Relaxed surfaces of ScAsS (Pnma)

Miller indices refer to the conventional cell with roughly a = 16.2 Å, b = 3.7 Å, c = 3.7 Å. A slab's termination, or an adsorbate's site, needn't be the most stable one. Unless it was free, the lattice is the bulk crystal's, which may come from another functional.

A (100) slab (4 As, 4 S and 4 Sc atoms), relaxed in r2SCAN:
12
Lattice="3.6734 0 0 0 3.6817 0 0 0 29.0555" pbc="T T F"
S 0.918 2.766 7.381
Sc 2.755 0.929 8.172
As 0.918 0.914 10.492
As 2.755 2.768 10.496
Sc 0.918 2.755 12.852
S 2.755 0.914 13.529
S 0.918 2.755 15.527
Sc 2.755 0.914 16.204
As 0.918 0.927 18.56
As 2.755 2.754 18.563
Sc 0.918 2.77 20.883
S 2.755 0.925 21.674

A (211) slab (20 As, 20 S and 20 Sc atoms), relaxed in r2SCAN:
60
Lattice="5.2008 0 0 -0.0118 16.9713 0 0 0 25.8917" pbc="T T F"
S 3.916 2.011 7.61
S 1.309 10.537 7.645
Sc 1.314 1.435 7.863
Sc 3.909 9.925 7.9
As 0.1 15.702 7.941
As 2.527 15.712 7.945
As 0.11 7.277 7.961
As 2.507 7.28 7.964
S 1.315 3.935 8.301
S 3.909 12.409 8.379
Sc 3.915 4.486 8.602
Sc 1.307 12.994 8.654
Sc 3.918 0.607 9.949
Sc 1.311 9.078 9.989
S 1.317 1.262 10.281
As 2.681 6.482 10.343
As 5.144 6.483 10.342
S 3.911 9.727 10.326
As 2.678 14.994 10.368
As 5.138 14.995 10.369
S 3.916 3.184 10.772
S 1.31 11.66 10.816
Sc 1.315 3.855 10.945
Sc 3.91 12.31 11.015
Sc 1.307 16.802 12.437
Sc 3.913 8.281 12.488
S 3.919 0.508 12.613
S 1.312 8.967 12.651
As 0.106 5.696 12.945
As 2.524 5.697 12.947
As 0.101 14.182 12.947
As 2.518 14.182 12.945
S 1.318 2.427 13.241
S 3.912 10.885 13.279
Sc 3.918 3.112 13.404
Sc 1.311 11.562 13.455
Sc 1.315 7.538 14.947
Sc 3.909 16.055 14.876
S 3.914 8.209 15.12
S 1.309 16.705 15.076
As 5.15 4.911 15.549
As 2.681 13.37 15.523
As 5.141 13.371 15.524
S 3.92 1.666 15.566
As 2.687 4.91 15.55
S 1.313 10.131 15.611
Sc 1.319 2.315 15.903
Sc 3.913 10.786 15.943
Sc 1.311 15.371 17.237
Sc 3.916 6.907 17.29
S 3.91 15.955 17.513
S 1.315 7.458 17.59
As 0.123 4.114 17.928
As 2.52 4.116 17.931
As 0.091 12.653 17.947
Sc 3.921 1.468 17.992
Sc 1.315 9.958 18.029
As 2.518 12.663 17.951
S 1.321 0.856 18.247
S 3.915 9.382 18.282
